Relaxed structures from a DFT study of WO2 adsorbed on Si-terminated tetragonal WSi2(112)

They can include metastable forms and reference structures, such as a clean host or a free molecule. Learned potentials proposed many of the starting structures, and made any amorphous part.

A slab (O2Si60W25), relaxed in rev-vdW-DF2 with the first 48 atoms held:
87
Lattice="12.8777 0 0 -3.2607 9.6582 0 0 0 25" pbc="T T F"
Si 3.079 3.092 6
Si 9.518 3.092 6
Si -0.154 6.311 6
Si 6.285 6.311 6
Si 3.051 9.531 6
Si 9.49 9.531 6
Si 5.51 2.3 6.67
Si 11.949 2.3 6.67
Si 2.276 5.519 6.67
Si 8.715 5.519 6.67
Si -0.957 8.739 6.67
Si 5.482 8.739 6.67
W 1.479 1.485 7.322
W 7.918 1.485 7.322
W 4.685 4.705 7.322
W 11.124 4.705 7.322
W 1.451 7.924 7.322
W 7.89 7.924 7.322
Si 3.887 0.671 7.973
Si 10.326 0.671 7.973
Si 0.654 3.89 7.973
Si 7.093 3.89 7.973
Si 3.86 7.109 7.973
Si 10.299 7.109 7.973
Si 3.085 3.098 8.643
Si 9.524 3.098 8.643
Si -0.148 6.317 8.643
Si 6.29 6.317 8.643
Si 3.057 9.537 8.643
Si 9.496 9.537 8.643
W 5.493 2.283 9.294
W 11.932 2.283 9.294
W 2.26 5.503 9.294
W 8.699 5.503 9.294
W -0.973 8.722 9.294
W 5.465 8.722 9.294
Si 1.462 1.468 9.946
Si 7.901 1.468 9.946
Si 4.668 4.688 9.946
Si 11.107 4.688 9.946
Si 1.435 7.907 9.946
Si 7.874 7.907 9.946
Si 3.893 0.676 10.616
Si 10.332 0.676 10.616
Si 0.66 3.896 10.616
Si 7.099 3.896 10.616
Si 3.866 7.115 10.616
Si 10.304 7.115 10.616
W 3.067 3.085 11.279
W 9.512 3.107 11.306
W -0.149 6.303 11.269
W 6.286 6.31 11.263
W 3.055 9.533 11.31
W 9.484 9.524 11.326
Si 5.506 2.29 11.88
Si 11.938 2.297 11.878
Si 2.269 5.512 11.875
Si 8.695 5.53 11.869
Si -0.959 8.729 11.878
Si 5.49 8.718 11.868
Si 7.865 7.896 12.613
Si 1.471 1.475 12.708
Si 7.888 1.484 12.739
Si 4.626 4.666 12.724
Si 11.121 4.687 12.726
Si 1.418 7.898 12.769
W 3.905 0.701 13.195
W 10.342 0.684 13.161
W 0.675 3.925 13.195
W 7.12 3.919 13.182
W 3.894 7.124 13.176
W 10.323 7.124 13.158
Si 9.521 3.021 13.927
Si 3.028 3.088 13.904
Si 6.21 6.238 13.86
Si -0.191 6.309 13.889
Si 2.98 9.535 13.931
Si 9.433 9.472 14.046
Si 12.066 2.275 14.364
Si 5.43 2.525 14.381
Si 8.962 5.384 14.423
Si 2.256 5.681 14.384
Si -0.949 8.819 14.372
Si 5.331 8.982 14.421
W 7.782 7.836 15.166
O 8.543 6.26 15.872
O 6.199 8.576 15.877

A slab (O2Si60W25), relaxed in rev-vdW-DF2 with the first 48 atoms held:
87
Lattice="12.8777 0 0 -3.2607 9.6582 0 0 0 25" pbc="T T F"
Si 3.079 3.092 6
Si 9.518 3.092 6
Si -0.154 6.311 6
Si 6.285 6.311 6
Si 3.051 9.531 6
Si 9.49 9.531 6
Si 5.51 2.3 6.67
Si 11.949 2.3 6.67
Si 2.276 5.519 6.67
Si 8.715 5.519 6.67
Si -0.957 8.739 6.67
Si 5.482 8.739 6.67
W 1.479 1.485 7.322
W 7.918 1.485 7.322
W 4.685 4.705 7.322
W 11.124 4.705 7.322
W 1.451 7.924 7.322
W 7.89 7.924 7.322
Si 3.887 0.671 7.973
Si 10.326 0.671 7.973
Si 0.654 3.89 7.973
Si 7.093 3.89 7.973
Si 3.86 7.109 7.973
Si 10.299 7.109 7.973
Si 3.085 3.098 8.643
Si 9.524 3.098 8.643
Si -0.148 6.317 8.643
Si 6.29 6.317 8.643
Si 3.057 9.537 8.643
Si 9.496 9.537 8.643
W 5.493 2.283 9.294
W 11.932 2.283 9.294
W 2.26 5.503 9.294
W 8.699 5.503 9.294
W -0.973 8.722 9.294
W 5.465 8.722 9.294
Si 1.462 1.468 9.946
Si 7.901 1.468 9.946
Si 4.668 4.688 9.946
Si 11.107 4.688 9.946
Si 1.435 7.907 9.946
Si 7.874 7.907 9.946
Si 3.893 0.676 10.616
Si 10.332 0.676 10.616
Si 0.66 3.896 10.616
Si 7.099 3.896 10.616
Si 3.866 7.115 10.616
Si 10.304 7.115 10.616
W 3.073 3.093 11.272
W 9.511 3.069 11.318
W -0.154 6.308 11.275
W 6.275 6.319 11.284
W 3.047 9.523 11.271
W 9.501 9.531 11.268
Si 5.5 2.294 11.877
Si 11.923 2.323 11.907
Si 2.273 5.517 11.876
Si 8.717 5.513 11.89
Si -0.961 8.73 11.875
Si 5.485 8.722 11.87
Si 1.501 1.475 12.636
Si 7.872 1.486 12.708
Si 1.434 7.888 12.731
Si 11.08 4.643 12.85
Si 4.65 4.694 12.753
Si 7.854 7.908 12.767
W 3.902 0.709 13.186
W 10.379 0.693 13.22
W 0.691 3.915 13.199
W 7.09 3.92 13.159
W 3.892 7.14 13.205
W 10.336 7.152 13.172
Si 9.534 9.464 13.842
Si 3.037 3.083 13.889
Si -0.178 6.25 13.89
Si 6.275 6.318 13.906
Si 2.971 9.563 13.858
Si 9.375 3.228 14.081
Si 5.415 2.52 14.392
Si 2.324 5.585 14.367
Si 8.694 5.657 14.399
Si -0.729 8.618 14.384
Si -0.453 2.074 14.53
Si 5.249 9.036 14.469
W 10.011 1.329 15.554
O 11.703 1.91 16.114
O 5.47 9.655 16.057

A slab (O2Si60W25), relaxed in rev-vdW-DF2 with the first 48 atoms held:
87
Lattice="12.8777 0 0 -3.2607 9.6582 0 0 0 25" pbc="T T F"
Si 3.079 3.092 6
Si 9.518 3.092 6
Si -0.154 6.311 6
Si 6.285 6.311 6
Si 3.051 9.531 6
Si 9.49 9.531 6
Si 5.51 2.3 6.67
Si 11.949 2.3 6.67
Si 2.276 5.519 6.67
Si 8.715 5.519 6.67
Si -0.957 8.739 6.67
Si 5.482 8.739 6.67
W 1.479 1.485 7.322
W 7.918 1.485 7.322
W 4.685 4.705 7.322
W 11.124 4.705 7.322
W 1.451 7.924 7.322
W 7.89 7.924 7.322
Si 3.887 0.671 7.973
Si 10.326 0.671 7.973
Si 0.654 3.89 7.973
Si 7.093 3.89 7.973
Si 3.86 7.109 7.973
Si 10.299 7.109 7.973
Si 3.085 3.098 8.643
Si 9.524 3.098 8.643
Si -0.148 6.317 8.643
Si 6.29 6.317 8.643
Si 3.057 9.537 8.643
Si 9.496 9.537 8.643
W 5.493 2.283 9.294
W 11.932 2.283 9.294
W 2.26 5.503 9.294
W 8.699 5.503 9.294
W -0.973 8.722 9.294
W 5.465 8.722 9.294
Si 1.462 1.468 9.946
Si 7.901 1.468 9.946
Si 4.668 4.688 9.946
Si 11.107 4.688 9.946
Si 1.435 7.907 9.946
Si 7.874 7.907 9.946
Si 3.893 0.676 10.616
Si 10.332 0.676 10.616
Si 0.66 3.896 10.616
Si 7.099 3.896 10.616
Si 3.866 7.115 10.616
Si 10.304 7.115 10.616
W 3.074 3.087 11.243
W 9.524 3.082 11.263
W -0.146 6.307 11.284
W 6.281 6.306 11.317
W 3.046 9.547 11.298
W 9.485 9.528 11.272
Si 5.495 2.304 11.867
Si 11.939 2.303 11.87
Si 2.28 5.509 11.895
Si 8.718 5.508 11.883
Si -0.961 8.735 11.871
Si 5.464 8.735 11.874
Si 4.661 4.663 12.617
Si 1.455 1.442 12.736
Si 7.893 7.908 12.717
Si 7.909 1.465 12.78
Si 11.104 4.674 12.792
Si 1.447 7.89 12.764
W 3.906 0.701 13.176
W 10.356 0.707 13.185
W 0.695 3.914 13.187
W 7.122 3.904 13.16
W 3.889 7.121 13.172
W 10.327 7.142 13.179
Si 3.039 3.028 13.87
Si 9.516 3.074 13.883
Si -0.154 6.279 13.895
Si 3.057 9.468 13.926
Si 9.492 9.479 13.893
Si 6.263 6.247 14.033
Si 5.681 8.66 14.341
Si -0.713 2.21 14.36
Si 5.713 2.187 14.439
Si 8.807 5.52 14.379
Si -0.783 8.693 14.362
Si 2.411 5.439 14.46
W 4.698 4.78 15.381
O 5.358 2.989 15.866
O 4.671 5.686 16.846

A slab (O2Si60W25), relaxed in rev-vdW-DF2 with the first 48 atoms held:
87
Lattice="12.8777 0 0 -3.2607 9.6582 0 0 0 25" pbc="T T F"
Si 3.079 3.092 6
Si 9.518 3.092 6
Si -0.154 6.311 6
Si 6.285 6.311 6
Si 3.051 9.531 6
Si 9.49 9.531 6
Si 5.51 2.3 6.67
Si 11.949 2.3 6.67
Si 2.276 5.519 6.67
Si 8.715 5.519 6.67
Si -0.957 8.739 6.67
Si 5.482 8.739 6.67
W 1.479 1.485 7.322
W 7.918 1.485 7.322
W 4.685 4.705 7.322
W 11.124 4.705 7.322
W 1.451 7.924 7.322
W 7.89 7.924 7.322
Si 3.887 0.671 7.973
Si 10.326 0.671 7.973
Si 0.654 3.89 7.973
Si 7.093 3.89 7.973
Si 3.86 7.109 7.973
Si 10.299 7.109 7.973
Si 3.085 3.098 8.643
Si 9.524 3.098 8.643
Si -0.148 6.317 8.643
Si 6.29 6.317 8.643
Si 3.057 9.537 8.643
Si 9.496 9.537 8.643
W 5.493 2.283 9.294
W 11.932 2.283 9.294
W 2.26 5.503 9.294
W 8.699 5.503 9.294
W -0.973 8.722 9.294
W 5.465 8.722 9.294
Si 1.462 1.468 9.946
Si 7.901 1.468 9.946
Si 4.668 4.688 9.946
Si 11.107 4.688 9.946
Si 1.435 7.907 9.946
Si 7.874 7.907 9.946
Si 3.893 0.676 10.616
Si 10.332 0.676 10.616
Si 0.66 3.896 10.616
Si 7.099 3.896 10.616
Si 3.866 7.115 10.616
Si 10.304 7.115 10.616
W 3.082 3.094 11.274
W 9.521 3.086 11.269
W -0.148 6.312 11.287
W 6.282 6.31 11.279
W 3.049 9.54 11.288
W 9.481 9.524 11.269
Si 5.508 2.298 11.89
Si 11.936 2.297 11.876
Si 2.278 5.516 11.887
Si 8.704 5.51 11.874
Si -0.965 8.727 11.876
Si 5.468 8.732 11.875
Si 4.705 4.722 12.645
Si 1.433 1.432 12.732
Si 7.87 7.896 12.726
Si 7.907 1.474 12.777
Si 11.102 4.68 12.791
Si 1.441 7.9 12.782
W 3.898 0.69 13.167
W 10.353 0.699 13.182
W 0.688 3.905 13.176
W 7.121 3.914 13.159
W 3.881 7.132 13.166
W 10.317 7.138 13.181
Si 3.003 2.993 13.857
Si 9.512 3.087 13.883
Si -0.158 6.288 13.899
Si 3.055 9.518 13.898
Si 9.474 9.492 13.89
Si 6.243 6.231 14.234
Si 8.719 5.587 14.345
Si 5.657 8.65 14.331
Si 12.092 2.26 14.377
Si 5.481 2.362 14.423
Si 2.415 5.438 14.43
Si -0.889 8.766 14.383
W 4.435 4.385 15.601
O 5.759 5.734 15.829
O 3.815 3.755 17.068
